Relaxed crystal structures

CuIn2WO4 (P4/nmm), relaxed in r2SCAN:
{"group": "P4/nmm", "origin": 2, "cell": {"a": 7.195, "c": 5.659}, "sites": [["Cu", "2c", 0.25, 0.25, 0.1297], ["In", "4d", 0, 0, 0], ["W", "2b", 0.75, 0.25, 0.5], ["O", "8i", 0.25, 0.5525, 0.6897]]}

CuIn2WO4 (P2/m), relaxed in r2SCAN:
{"group": "P2/m", "cell": {"a": 4.799, "b": 5.956, "c": 8.442, "beta": 103.86}, "sites": [["Cu", "2i", 0, 0.2135, 0], ["In", "2m", 0.3839, 0, 0.2231], ["In", "2n", 0.3821, 0.5, 0.173], ["W", "2k", 0, 0.2756, 0.5], ["O", "2m", 0.1869, 0, 0.4221], ["O", "2n", 0.2097, 0.5, 0.3958], ["O", "4o", 0.2952, 0.2563, 0.6957]]}

CuIn2WO4 (P2/m), relaxed in r2SCAN:
{"group": "P2/m", "cell": {"a": 4.868, "b": 6.075, "c": 37.358, "beta": 90.88}, "sites": [["Cu", "2i", 0, 0.2955, 0], ["Cu", "4o", 0.0195, 0.2094, 0.8826], ["Cu", "4o", 0.2979, 0.2989, 0.9401], ["In", "1d", 0.5, 0, 0], ["In", "1e", 0.5, 0.5, 0], ["In", "2m", 0.0022, 0, 0.5599], ["In", "2m", 0.035, 0, 0.1793], ["In", "2m", 0.0479, 0, 0.3003], ["In", "2m", 0.0783, 0, 0.0538], ["In", "2m", 0.4996, 0, 0.1127], ["In", "2n", 0.0201, 0.5, 0.3104], ["In", "2n", 0.0249, 0.5, 0.4301], ["In", "2n", 0.0543, 0.5, 0.1694], ["In", "2n", 0.2239, 0.5, 0.0749], ["W", "2l", 0.5, 0.2753, 0.5], ["W", "4o", 0.4553, 0.2755, 0.7596], ["W", "4o", 0.4774, 0.2246, 0.6298], ["O", "2m", 0.2678, 0, 0.6574], ["O", "2m", 0.2722, 0, 0.7818], ["O", "2m", 0.313, 0, 0.3979], ["O", "2m", 0.3186, 0, 0.5219], ["O", "2m", 0.3662, 0, 0.2625], ["O", "2n", 0.2471, 0.5, 0.7876], ["O", "2n", 0.2903, 0.5, 0.5276], ["O", "2n", 0.2961, 0.5, 0.6517], ["O", "2n", 0.3363, 0.5, 0.2682], ["O", "2n", 0.3414, 0.5, 0.3922], ["O", "4o", 0.1788, 0.2605, 0.7233], ["O", "4o", 0.2035, 0.2393, 0.5934], ["O", "4o", 0.2263, 0.2607, 0.4636], ["O", "4o", 0.2489, 0.2394, 0.3339], ["O", "4o", 0.2735, 0.2597, 0.2041]]}

CuIn2WO4 (P21/c), relaxed in r2SCAN:
{"group": "P2_1/c", "cell": {"a": 9.128, "b": 4.428, "c": 5.701, "beta": 84.17}, "sites": [["W", "2a", 0, 0, 0], ["O", "4e", 0.9158, 0.239, 0.2685], ["O", "4e", 0.1771, 0.2159, -0.0365], ["In", "4e", 0.3193, 0.5072, 0.1536], ["Cu", "2b", 0.5, 0, 0]]}

CuIn2WO4 (R3), relaxed in r2SCAN:
{"group": "R3", "cell": {"a": 5.399, "c": 122.366}, "sites": [["W", "3a", 0, 0, 0], ["W", "3a", 0, 0, 0.6858], ["W", "3a", 0, 0, 0.3711], ["W", "3a", 0, 0, 0.0564], ["W", "3a", 0, 0, 0.7412], ["W", "3a", 0, 0, 0.3154], ["W", "3a", 0, 0, 0.6309], ["W", "3a", 0, 0, 0.9453], ["W", "3a", 0, 0, 0.2603], ["O", "9b", 0.8417, 0.6665, 0.0098], ["O", "9b", 0.4888, 0.0002, 0.0284], ["O", "9b", 0.1855, 0.3322, 0.0471], ["O", "9b", 0.7842, 0.6599, 0.0653], ["O", "9b", 0.6406, 0.0247, 0.0837], ["O", "9b", 0.6944, 0.7031, 0.1026], ["O", "9b", 0.1585, 0.3352, 0.9915], ["O", "9b", 0.5124, -0.0018, 0.9729], ["O", "9b", 0.8125, 0.6687, 0.9545], ["O", "9b", 0.2162, 0.3402, 0.9363], ["O", "9b", 0.3596, 0.9751, 0.9179], ["O", "9b", 0.3054, 0.297, 0.899], ["In", "3a", 0, 0, 0.0894], ["In", "3a", 0, 0, 0.4272], ["In", "3a", 0, 0, 0.1144], ["In", "3a", 0, 0, 0.7772], ["In", "3a", 0, 0, 0.4641], ["In", "3a", 0, 0, 0.1492], ["In", "3a", 0, 0, 0.8161], ["In", "3a", 0, 0, 0.5008], ["In", "3a", 0, 0, 0.9122], ["In", "3a", 0, 0, 0.5744], ["In", "3a", 0, 0, 0.8872], ["In", "3a", 0, 0, 0.2243], ["In", "3a", 0, 0, 0.5374], ["In", "3a", 0, 0, 0.8524], ["In", "3a", 0, 0, 0.1855], ["In", "3a", 0, 0, 0.7136], ["In", "3a", 0, 0, 0.2878], ["In", "3a", 0, 0, 0.3431], ["Cu", "9b", 0.4961, -0.0128, 0.4643], ["Cu", "9b", 0.5, 0, 0.5008], ["Cu", "9b", 0.5039, 0.0128, 0.5372]]}

InW3O9 (P-3m1), relaxed in r2SCAN:
{"group": "P-3m1", "cell": {"a": 5.437, "c": 6.705}, "sites": [["W", "1a", 0, 0, 0], ["W", "2d", "1/3", "2/3", 0.3267], ["In", "1b", 0, 0, 0.5], ["O", "3f", 0.5, 0, 0.5], ["O", "6i", 0.1655, 0.331, 0.1683]]}

CuIn2WO4 (P-1), relaxed in r2SCAN:
{"group": "P-1", "cell": {"a": 5.667, "b": 6.033, "c": 37.934, "alpha": 92.57, "beta": 93.99, "gamma": 58.09}, "sites": [["W", "2i", 0, 0.2247, 0], ["W", "2i", 0.0175, 0.2539, 0.1297], ["W", "2i", 0.0174, 0.8047, 0.1297], ["W", "2i", 0.0351, 0.2823, 0.2593], ["W", "2i", 0.0353, 0.8352, 0.2593], ["O", "2i", 0.7862, 0.1136, 0.0262], ["O", "2i", 0.8044, 0.1431, 0.156], ["O", "2i", 0.8285, 0.1684, 0.2872], ["O", "2i", 0.2306, 0.9156, 0.1034], ["O", "2i", 0.2442, 0.9483, 0.2325], ["O", "2i", 0.8305, 0.5908, 0.0227], ["O", "2i", 0.8488, 0.6192, 0.1525], ["O", "2i", 0.8707, 0.648, 0.2823], ["O", "2i", 0.1863, 0.4392, 0.1069], ["O", "2i", 0.2005, 0.4686, 0.2362], ["O", "2i", 0.283, 0.1083, 0.0365], ["O", "2i", 0.302, 0.1365, 0.1659], ["O", "2i", 0.3231, 0.1628, 0.2952], ["O", "2i", 0.2832, 0.6299, 0.0365], ["O", "2i", 0.3012, 0.6592, 0.1661], ["O", "2i", 0.3278, 0.6856, 0.2943], ["O", "2i", 0.7334, 0.9216, 0.0933], ["O", "2i", 0.7484, 0.9524, 0.2232], ["O", "2i", 0.734, 0.3996, 0.0932], ["O", "2i", 0.7457, 0.4319, 0.2235], ["In", "2i", 0.5476, 0.7449, 0.0632], ["In", "2i", 0.4697, 0.2846, 0.0665], ["In", "2i", 0.5656, 0.774, 0.1929], ["In", "2i", 0.4862, 0.3141, 0.1961], ["In", "2i", 0.6012, 0.7948, 0.3233], ["In", "2i", 0.4907, 0.351, 0.3274], ["In", "2i", 0.0785, 0.0865, 0.3811], ["Cu", "2i", 0.0446, 0.5816, 0.3794], ["Cu", "2i", 0.6066, 0.0327, 0.3835], ["Cu", "2i", 0.5804, 0.5912, 0.3824], ["In", "2i", 0.4044, 0.4134, 0.4345], ["In", "2i", 0.7174, 0.7287, 0.445], ["In", "2i", 1.0265, 0.0413, 0.456], ["Cu", "2i", 0.4233, -0.151, 0.5059], ["Cu", "2i", 0.1519, 0.5913, 0.4948]]}

CuIn2WO4 (P1), relaxed in r2SCAN:
{"group": "P1", "cell": {"a": 5.191, "b": 5.196, "c": 41.162, "alpha": 89.67, "beta": 89.57, "gamma": 119.11}, "sites": [["W", "1a", 0, 0, 0], ["W", "1a", 0.3268, 0.6592, 0.0584], ["In", "1a", 0.6635, 0.3264, 0.0523], ["In", "1a", -0.0107, -0.0129, 0.1127], ["W", "1a", 0.3671, 0.6471, 0.1692], ["W", "1a", 0.65, 0.3642, 0.1692], ["In", "1a", 0.0263, 0.0235, 0.2261], ["W", "1a", 0.4022, 0.6827, 0.283], ["W", "1a", 0.6853, 0.3997, 0.283], ["In", "1a", 0.0629, 0.0598, 0.3396], ["In", "1a", 0.3919, 0.7243, 0.3995], ["W", "1a", 0.728, 0.3916, 0.3938], ["W", "1a", 0.0543, 0.0484, 0.4513], ["In", "1a", 0.3809, 0.7103, 0.5067], ["In", "1a", 0.715, 0.3768, 0.5037], ["W", "1a", 0.0432, 0.0396, 0.5595], ["O", "1a", 0.3112, 0.0107, 0.9759], ["O", "1a", -0.0067, 0.3018, 0.9761], ["O", "1a", 0.7089, 0.6984, 0.9758], ["O", "1a", 0.6619, -0.042, 0.0293], ["O", "1a", 0.0375, 0.701, 0.0295], ["O", "1a", 0.2925, 0.3297, 0.0295], ["O", "1a", 0.3344, -0.0294, 0.0822], ["O", "1a", 0.016, 0.3583, 0.0826], ["O", "1a", 0.6313, 0.6529, 0.0821], ["O", "1a", 0.6408, -0.0122, 0.1439], ["O", "1a", -0.0097, 0.6377, 0.144], ["O", "1a", 0.3497, 0.3457, 0.1384], ["O", "1a", 0.3756, 0.0218, 0.1939], ["O", "1a", 0.025, 0.3727, 0.1939], ["O", "1a", 0.6734, 0.6707, 0.1994], ["O", "1a", 0.6765, 0.025, 0.2582], ["O", "1a", 0.0273, 0.6742, 0.2582], ["O", "1a", 0.3795, 0.3767, 0.2528], ["O", "1a", 0.4113, 0.0593, 0.3082], ["O", "1a", 0.0621, 0.4087, 0.308], ["O", "1a", 0.7031, 0.7017, 0.3137], ["O", "1a", 0.7214, 0.0776, 0.37], ["O", "1a", 0.0416, 0.6922, 0.3692], ["O", "1a", 0.4233, 0.3945, 0.3702], ["O", "1a", 0.3918, 0.0907, 0.4231], ["O", "1a", 0.019, 0.3486, 0.4226], ["O", "1a", 0.7681, 0.725, 0.4225], ["O", "1a", 0.7389, 0.0388, 0.4754], ["O", "1a", 0.0613, 0.743, 0.4755], ["O", "1a", 0.3552, 0.3605, 0.4755], ["O", "1a", 0.3559, 0.0483, 0.5324], ["O", "1a", 0.0395, 0.3457, 0.5325], ["O", "1a", 0.7446, 0.7343, 0.5323], ["O", "1a", 0.7355, 0.034, 0.5856], ["O", "1a", 0.0419, 0.7347, 0.5857], ["O", "1a", 0.3362, 0.3351, 0.5859], ["In", "1a", 0.3713, 0.7029, 0.615], ["In", "1a", 0.706, 0.368, 0.6145], ["In", "1a", 0.0331, 0.0303, 0.6698], ["Cu", "1a", 0.5304, 0.0307, 0.6693], ["Cu", "1a", 0.0327, 0.5272, 0.6693], ["Cu", "1a", 0.5365, 0.5334, 0.6692], ["In", "1a", 0.3586, 0.6937, 0.7244], ["In", "1a", 0.6952, 0.356, 0.7244], ["In", "1a", 0.0214, 0.0198, 0.779], ["Cu", "1a", 0.5212, 0.0197, 0.7796], ["Cu", "1a", 0.0212, 0.5196, 0.7796], ["Cu", "1a", 0.5214, 0.5198, 0.7796], ["In", "1a", 0.3474, 0.6831, 0.8348], ["In", "1a", 0.6838, 0.3459, 0.8347], ["In", "1a", 0.0097, 0.0093, 0.8888], ["Cu", "1a", 0.5122, 0.0083, 0.8899], ["Cu", "1a", 0.0108, 0.5129, 0.89], ["Cu", "1a", 0.5058, 0.5064, 0.89], ["In", "1a", 0.3371, 0.6716, 0.9452], ["In", "1a", 0.6718, 0.3366, 0.9437]]}

CuIn2WO4 (P-1), relaxed in r2SCAN:
{"group": "P-1", "cell": {"a": 37.686, "b": 6.079, "c": 4.812, "alpha": 89.58, "beta": 95.16, "gamma": 92.01}, "sites": [["W", "2i", 0, 0.2247, -0.0001], ["W", "2i", 0.1302, 0.301, 0.0539], ["W", "2i", 0.1302, 0.7504, 0.0537], ["W", "2i", 0.2604, 0.2755, 0.1072], ["W", "2i", 0.2604, 0.8256, 0.1085], ["O", "2i", 0.0272, 0.0068, 0.8016], ["O", "2i", 0.0215, 0.5053, 0.8276], ["O", "2i", 0.0369, 0.2469, 0.2928], ["O", "2i", 0.0369, 0.7679, 0.2928], ["O", "2i", 0.103, 0.5188, 0.2518], ["O", "2i", 0.1574, 0.5327, 0.8559], ["O", "2i", 0.1086, 0.0204, 0.2257], ["O", "2i", 0.1518, 0.0307, 0.8818], ["O", "2i", 0.0934, 0.2787, 0.7605], ["O", "2i", 0.0933, 0.7577, 0.7608], ["O", "2i", 0.167, 0.2933, 0.3467], ["O", "2i", 0.1669, 0.7725, 0.3475], ["O", "2i", 0.233, 0.0426, 0.3038], ["O", "2i", 0.2882, 0.0565, 0.9119], ["O", "2i", 0.2383, 0.5468, 0.2755], ["O", "2i", 0.2822, 0.5568, 0.9359], ["O", "2i", 0.2236, 0.2831, 0.8117], ["O", "2i", 0.224, 0.8047, 0.8126], ["O", "2i", 0.296, 0.3002, 0.4036], ["O", "2i", 0.2975, 0.8142, 0.4041], ["In", "2i", 0.0701, 0.014, 0.5162], ["In", "2i", 0.0601, 0.5115, 0.5375], ["In", "2i", 0.2002, 0.5397, 0.5699], ["In", "2i", 0.1903, 0.0371, 0.5913], ["In", "2i", 0.3311, 0.0663, 0.6184], ["In", "2i", 0.3227, 0.5614, 0.6585], ["In", "2i", 0.3817, 0.0725, 0.1599], ["In", "2i", 0.386, 0.5928, 0.1826], ["Cu", "2i", 0.3843, 0.3683, 0.6915], ["In", "2i", 0.4601, 0.1363, 0.5806], ["In", "2i", 0.4443, 0.6296, 0.6604], ["Cu", "2i", 0.4466, 0.8765, 0.1384], ["Cu", "2i", 0.4378, 0.3078, 0.0425], ["Cu", "2i", 0.4972, 0.1676, 0.1211], ["Cu", "2i", 0.5117, 0.4415, 0.7567]]}

Cu6In9W5O20 (P-1), no spin, relaxed in r2SCAN:
{"group": "P-1", "cell": {"a": 37.316, "b": 6.087, "c": 4.756, "alpha": 89.74, "beta": 93.81, "gamma": 91.59}, "sites": [["W", "2i", 0, 0.2247, -0.0001], ["W", "2i", 0.1321, 0.2963, 0.0312], ["W", "2i", 0.1321, 0.7457, 0.0311], ["W", "2i", 0.2643, 0.2651, 0.0619], ["W", "2i", 0.2643, 0.8159, 0.0631], ["O", "2i", 0.027, 0.0052, 0.7916], ["O", "2i", 0.0213, 0.504, 0.8197], ["O", "2i", 0.0378, 0.2458, 0.2835], ["O", "2i", 0.0378, 0.7663, 0.2835], ["O", "2i", 0.1052, 0.5157, 0.2395], ["O", "2i", 0.1591, 0.5263, 0.8228], ["O", "2i", 0.1108, 0.0169, 0.2115], ["O", "2i", 0.1534, 0.0248, 0.8509], ["O", "2i", 0.0943, 0.275, 0.7475], ["O", "2i", 0.0943, 0.7545, 0.7478], ["O", "2i", 0.17, 0.2873, 0.3142], ["O", "2i", 0.17, 0.7666, 0.315], ["O", "2i", 0.2373, 0.0348, 0.2708], ["O", "2i", 0.2915, 0.0456, 0.8541], ["O", "2i", 0.243, 0.5383, 0.2418], ["O", "2i", 0.2857, 0.5458, 0.88], ["O", "2i", 0.2263, 0.2754, 0.7779], ["O", "2i", 0.2267, 0.7961, 0.7789], ["O", "2i", 0.3015, 0.2872, 0.3448], ["O", "2i", 0.3029, 0.8066, 0.346], ["In", "2i", 0.071, 0.0114, 0.504], ["In", "2i", 0.0611, 0.5095, 0.5272], ["In", "2i", 0.2032, 0.5324, 0.535], ["In", "2i", 0.1932, 0.0303, 0.5583], ["In", "2i", 0.3361, 0.0545, 0.5678], ["In", "2i", 0.3272, 0.5498, 0.6001], ["Cu", "2i", 0.3926, 1.0124, 0.9047], ["In", "2i", 0.3851, 0.6179, 0.1309], ["Cu", "2i", 0.3895, 0.3565, 0.6303], ["In", "2i", 0.4556, 0.1301, 0.6185], ["In", "2i", 0.4453, 0.6283, 0.6618], ["Cu", "2i", 0.4472, 0.8773, 0.1468], ["Cu", "2i", 0.4326, 0.3073, 0.1143], ["Cu", "2i", 0.4949, 0.1672, 0.1356], ["Cu", "2i", 0.5112, 0.437, 0.7619]]}

InWO4 (P-1), no spin, relaxed in r2SCAN:
{"group": "P-1", "cell": {"a": 5.144, "b": 5.149, "c": 27.678, "alpha": 90.5, "beta": 90.59, "gamma": 118.9}, "sites": [["In", "1a", 0, 0, 0], ["In", "2i", 0.0319, 0.0313, 0.8308], ["In", "2i", 0.3243, 0.6598, 0.4151], ["In", "2i", 0.3401, 0.6738, 0.5775], ["In", "2i", 0.3552, 0.691, 0.7374], ["W", "1b", 0, 0, 0.5], ["W", "2i", 0.0166, 0.0146, 0.6618], ["W", "2i", 0.3075, 0.6416, 0.251], ["W", "2i", 0.3423, 0.626, 0.0852], ["W", "2i", 0.3738, 0.6577, 0.9147], ["O", "2i", 0.0022, 0.6518, 0.9518], ["O", "2i", 0.0066, 0.6938, 0.4606], ["O", "2i", 0.0079, 0.6612, 0.7842], ["O", "2i", 0.0202, 0.6878, 0.2956], ["O", "2i", 0.0253, 0.7072, 0.6252], ["O", "2i", 0.0314, 0.3829, 0.8767], ["O", "2i", 0.2684, 0.311, 0.2954], ["O", "2i", 0.2932, 0.305, 0.4602], ["O", "2i", 0.305, 0.0024, 0.3748], ["O", "2i", 0.3132, 0.3255, 0.6248], ["O", "2i", 0.3128, 0.9554, 0.2168], ["O", "2i", 0.3177, 0.016, 0.5395], ["O", "2i", 0.3286, 0.3279, 0.1318], ["O", "2i", 0.3487, 0.9977, 0.0482], ["O", "2i", 0.3507, 0.3508, 0.9599], ["O", "2i", 0.3565, 0.062, 0.704], ["O", "2i", 0.3832, 0.0318, 0.8765], ["O", "2i", 0.386, 0.3657, 0.783]]}

CuIn2WO4 (P-1), relaxed in r2SCAN:
{"group": "P-1", "cell": {"a": 3.842, "b": 15.053, "c": 15.057, "alpha": 60.01, "beta": 89.65, "gamma": 89.81}, "sites": [["Cu", "2i", 0.2485, 0.0277, 0.0838], ["Cu", "2i", 0.2504, 0.8884, 0.0276], ["Cu", "2i", 0.2513, 0.0839, 0.8885], ["In", "2i", 0.2398, 0.9743, 0.6087], ["In", "2i", 0.2461, 0.8123, 0.2443], ["In", "2i", 0.2457, 0.4169, 0.9746], ["In", "2i", 0.2494, 0.2444, 0.9433], ["In", "2i", 0.2538, 0.9434, 0.8123], ["In", "2i", 0.2562, 0.6085, 0.4169], ["W", "2i", 0.2072, 0.5101, 0.6892], ["W", "2i", 0.2895, 0.6893, 0.8008], ["W", "2i", 0.2909, 0.801, 0.5097], ["O", "2i", 0.2392, 0.1908, 0.4814], ["O", "2i", 0.2388, 0.3784, 0.7804], ["O", "2i", 0.2406, 0.3278, 0.191], ["O", "2i", 0.2474, 0.5625, 0.7753], ["O", "2i", 0.2547, 0.7804, 0.8414], ["O", "2i", 0.2496, 0.4799, 0.5733], ["O", "2i", 0.25, 0.5732, 0.9469], ["O", "2i", 0.2504, 0.6624, 0.5622], ["O", "2i", 0.2511, 0.9471, 0.4797], ["O", "2i", 0.2537, 0.7757, 0.6622], ["O", "2i", 0.2619, 0.8415, 0.378], ["O", "2i", 0.262, 0.4809, 0.3279]]}
